Relaxed surfaces of Nb2V2C3 (C2/m)

Miller indices refer to the conventional cell with roughly a = 10.4 Å, b = 3.1 Å, c = 5.3 Å, beta = 106.4°. A slab's termination, or an adsorbate's site, needn't be the most stable one. Unless it was free, the lattice is the bulk crystal's, which may come from another functional.

A (31-1) slab (15 C, 10 Nb and 10 V atoms), relaxed in r2SCAN:
35
Lattice="6.0566 0 0 2.4357 5.9262 0 0 0 24.0913" pbc="T T F"
C 2.728 2.908 7.547
C 5.806 3.009 7.53
C 2.47 5.925 7.489
Nb 4.39 1.411 7.709
V 1.174 1.634 7.667
Nb 4.154 4.485 7.707
V 7.345 4.313 7.846
V 5.719 3.039 9.633
Nb 0.191 0.074 9.831
C 4.495 1.44 9.802
C 4.221 4.42 9.811
C 7.216 4.389 9.842
Nb 2.747 2.825 9.883
V 5.735 5.756 10.007
V 4.119 4.496 11.816
Nb 4.681 1.481 12.023
C 2.938 2.876 12.046
C 5.648 5.815 12.035
Nb 7.25 4.27 12.068
C 2.663 5.863 12.056
V 1.756 1.255 12.275
V 2.576 5.922 14.084
C 4.715 1.363 14.25
Nb 3.128 2.927 14.208
C 1.654 1.332 14.28
C 7.437 4.312 14.289
Nb 5.684 5.678 14.26
V 6.212 2.713 14.458
V 4.587 1.438 16.246
Nb 1.722 1.266 16.384
V 4.701 4.118 16.424
Nb 7.542 4.341 16.383
C 3.147 2.844 16.544
C 6.126 2.743 16.561
C 5.84 5.753 16.602

A (001) slab (9 C, 6 Nb and 6 V atoms), relaxed in r2SCAN:
21
Lattice="3.0734 0 0 1.5367 5.194 0 0 0 28.2701" pbc="T T F"
V 3.073 2.471 7.512
C 1.537 3.699 7.791
Nb 3.073 5.184 8.458
C 3.073 1.476 9.135
Nb 1.537 2.867 9.949
C 3.073 4.404 10.427
V 3.073 0.46 10.875
V 3.073 4 12.406
C 3.073 0.037 12.854
Nb 1.537 1.57 13.406
C 3.073 2.989 14.135
Nb 1.537 4.407 14.864
C 1.537 0.747 15.416
V 3.073 1.978 15.864
V 1.537 0.324 17.395
C 3.073 1.573 17.843
Nb 1.537 3.111 18.321
C 3.073 4.501 19.135
Nb 3.073 0.793 19.812
C 1.537 2.278 20.479
V 3.073 3.506 20.758

A (201) slab (12 C, 8 Nb and 8 V atoms), relaxed in r2SCAN:
28
Lattice="3.0734 0 0 1.5367 8.351 0 0 0 26.3257" pbc="T T F"
V 3.073 0.103 7.494
C 3.073 7.233 7.683
C 3.073 4.205 8.42
Nb 1.537 5.778 8.434
Nb 1.537 2.725 8.793
C 3.073 1.055 9.195
V 3.073 8.12 9.606
V 3.073 4.466 10.545
C 1.537 3.166 10.864
Nb 3.073 1.601 11.271
C 1.537 0.033 11.593
Nb 1.537 6.8 11.876
C 3.073 5.237 12.372
V 1.537 3.966 12.742
V 1.537 0.288 13.584
C 1.537 7.367 13.954
Nb 3.073 5.804 14.449
C 1.537 4.22 14.733
Nb 3.073 2.652 15.055
C 1.537 1.087 15.462
V 1.537 8.138 15.78
V 1.537 4.484 16.719
C 3.073 3.198 17.13
Nb 1.537 1.529 17.533
C 3.073 0.048 17.906
Nb 3.073 6.826 17.892
C 1.537 5.371 18.643
V 3.073 4.15 18.831

A (101) slab (18 C, 12 Nb and 12 V atoms), relaxed in r2SCAN:
42
Lattice="3.0734 0 0 0 12.8917 0 0 0 25.0662" pbc="T T F"
C 1.537 1.703 7.423
C 1.537 8.213 7.403
C 1.537 11.456 7.443
V 0 2.937 7.528
Nb 0 9.927 7.536
V 0 6.977 7.591
Nb 0 0.093 7.814
C 0 3.415 9.433
Nb 1.537 5.05 9.404
V 1.537 2.083 9.5
C 0 6.662 9.484
C 0 9.865 9.609
V 1.537 11.196 9.563
Nb 1.537 8.248 9.697
Nb 0 0.253 11.397
C 1.537 1.846 11.48
V 0 6.381 11.503
C 1.537 11.516 11.517
Nb 0 3.438 11.595
C 1.537 5.061 11.568
V 0 10.198 11.583
C 0 0.281 13.55
V 1.537 1.599 13.483
C 0 6.736 13.499
Nb 1.537 8.36 13.472
V 1.537 5.416 13.563
C 0 9.951 13.586
Nb 1.537 11.545 13.669
Nb 0 3.549 15.37
V 0 0.601 15.503
C 1.537 1.933 15.457
C 1.537 5.136 15.583
C 1.537 8.383 15.634
V 0 9.715 15.566
Nb 0 6.748 15.662
Nb 1.537 11.704 17.252
Nb 1.537 1.87 17.53
V 1.537 4.821 17.475
V 1.537 8.86 17.538
C 0 0.341 17.623
C 0 10.095 17.643
C 0 3.584 17.663
